Relaxed point defects in W3B2 (P4/mbm)

Each is one defect in a periodic cell, named by the atoms that it adds and removes. Nearby atoms may have rearranged, and its site needn't be the most stable one. Unless it was free, the lattice is the bulk crystal's, which may come from another functional.

Cu in place of one W atom (B32CuW47), relaxed in r2SCAN:
80
Lattice="6.0287 6.0287 -6.3161 6.0287 -6.0287 -6.3161 -6.0287 -6.0287 -6.3161" pbc="T T T"
B 3.723 -5.327 -15.785
B 6.732 -3.719 -15.785
W 4.041 -7.055 -14.205
W 1.99 -4.998 -14.207
W 5.004 -4.036 -14.206
W 7.061 -1.985 -14.207
B 0.692 -9.754 -12.631
B 2.312 -6.724 -12.631
W 0.003 -6.027 -12.631
B 3.719 -5.321 -12.631
B 0.693 -3.693 -12.631
B 6.738 -3.714 -12.631
W 3.011 -3.011 -12.631
W 9.048 -3.006 -12.631
B 5.335 -2.307 -12.631
B 2.304 -0.687 -12.631
B 8.366 -0.688 -12.631
W -1.012 -10.089 -11.056
W 1.031 -8.02 -11.054
W 4.041 -7.055 -11.057
W 1.99 -4.999 -11.055
W -1.025 -4.034 -11.054
W 5.004 -4.036 -11.057
W 1.018 -1.966 -11.056
W 7.06 -1.985 -11.055
W 4.038 -1.026 -11.054
W 10.094 -1.013 -11.056
W 1.97 1.017 -11.056
W 8.025 1.03 -11.054
W -3.011 -9.041 -9.473
B -0.7 -8.353 -9.482
B 2.329 -6.73 -9.464
W 0.003 -6.027 -9.473
B -2.323 -5.324 -9.464
B 3.724 -5.327 -9.477
B 0.706 -3.701 -9.482
B 6.732 -3.719 -9.477
W -3.011 -3.013 -9.473
W 3.017 -3.013 -9.473
B -0.697 -2.307 -9.469
B 5.329 -2.324 -9.464
B 2.311 -0.699 -9.469
B 8.358 -0.701 -9.482
W 0.003 0.002 -9.455
W 6.032 0.002 -9.473
B 3.705 0.704 -9.482
B 6.735 2.328 -9.464
W -1.99 -7.055 -7.892
W 4.065 -7.042 -7.89
W -4.058 -5.011 -7.89
W 1.996 -4.999 -7.892
W 5.016 -4.06 -7.89
W -1.026 -4.04 -7.891
W 1.031 -1.989 -7.889
W 7.06 -1.991 -7.892
W 4.045 -1.027 -7.891
W 1.994 1.029 -7.889
W 5.004 1.995 -7.892
W 7.047 4.063 -7.89
Cu -6.025 -6.027 -6.316
W 0.003 -6.027 -6.315
B -2.331 -5.337 -6.315
B 3.731 -5.338 -6.315
B 0.7 -3.718 -6.315
W -3.013 -3.019 -6.315
W 3.024 -3.015 -6.315
B -0.703 -2.312 -6.315
B 5.342 -2.332 -6.315
B 2.317 -0.704 -6.315
W 0.003 0.002 -6.315
B 3.723 0.699 -6.315
B 5.343 3.73 -6.315
W -1.025 -4.04 -4.739
W 1.031 -1.989 -4.741
W 4.045 -1.027 -4.739
W 1.994 1.029 -4.741
W -3.011 -3.013 -3.157
B -0.697 -2.307 -3.161
B 2.311 -0.699 -3.161
W 0.003 0.002 -3.175

Cu in place of one B atom (B31CuW48), relaxed in r2SCAN:
80
Lattice="6.0287 6.0287 -6.3161 6.0287 -6.0287 -6.3161 -6.0287 -6.0287 -6.3161" pbc="T T T"
W 3.016 -9.034 -15.778
B 3.716 -5.328 -15.79
B 6.741 -3.737 -15.785
W 4.143 -7.091 -14.261
W 1.954 -4.901 -14.261
W 5.01 -4.034 -14.209
W 7.056 -1.989 -14.226
B 0.709 -9.762 -12.631
Cu 2.323 -6.721 -12.631
W 6.035 -6.019 -12.631
B 3.782 -5.262 -12.631
B 0.701 -3.709 -12.631
B 6.735 -3.705 -12.631
W 3.026 -3.01 -12.631
W 9.042 -3.005 -12.631
B 5.339 -2.31 -12.631
B 2.318 -0.708 -12.631
B 8.339 -0.706 -12.631
W 6.04 -0.003 -12.631
W 5.01 -4.034 -11.053
W 1.031 -1.978 -11.052
W 10.073 -1.03 -11.053
W 2.004 1.011 -11.056
W 8.015 1.029 -11.053
W -1.035 -10.079 -11.046
W 0.963 -8.081 -11.025
W 4.143 -7.091 -11.002
W 1.953 -4.901 -11.002
W -1.034 -4.035 -11.05
W 7.056 -1.988 -11.035
W 4.049 -1.024 -11.047
W 3.016 -9.034 -9.484
B -0.721 -8.332 -9.469
B 2.319 -6.725 -9.497
W 0.01 -6.029 -9.484
B -2.306 -5.322 -9.473
B 3.716 -5.329 -9.472
B 0.693 -3.701 -9.459
B 6.741 -3.737 -9.477
W 3.02 -3.006 -9.458
B -0.685 -2.323 -9.487
B 5.308 -2.303 -9.477
B 2.315 -0.701 -9.473
W 0.01 0.004 -9.488
W 6.039 0 -9.462
B 3.723 0.707 -9.473
B 6.722 2.328 -9.487
B 8.348 -0.697 -9.45
W -1.98 -7.053 -7.9
W 4.045 -7.058 -7.893
W -4.025 -5.018 -7.891
W 1.986 -5 -7.893
W 4.994 -4.05 -7.899
W -1.019 -4.05 -7.896
W 6.992 -2.052 -7.921
W 1.038 -1.985 -7.894
W 4.027 -1.012 -7.891
W 1.991 1.033 -7.9
W 4.995 1.994 -7.896
W 7.06 4.051 -7.894
W 6.025 -6.028 -6.315
B -2.295 -5.347 -6.315
B 3.716 -5.329 -6.315
B 0.708 -3.719 -6.315
W -2.995 -3.061 -6.315
W 3.017 -3.019 -6.315
B -0.694 -2.315 -6.315
B 5.311 -2.307 -6.315
B 2.308 -0.698 -6.315
W 5.984 0.018 -6.315
B 3.698 0.718 -6.315
B 5.325 3.721 -6.315
W -1.02 -4.05 -4.734
W 1.038 -1.985 -4.736
W 4.027 -1.012 -4.74
W 1.991 1.033 -4.731
W 3.02 -3.006 -3.172
B 2.315 -0.701 -3.157
B -0.685 -2.323 -3.143
W 0.01 0.004 -3.142
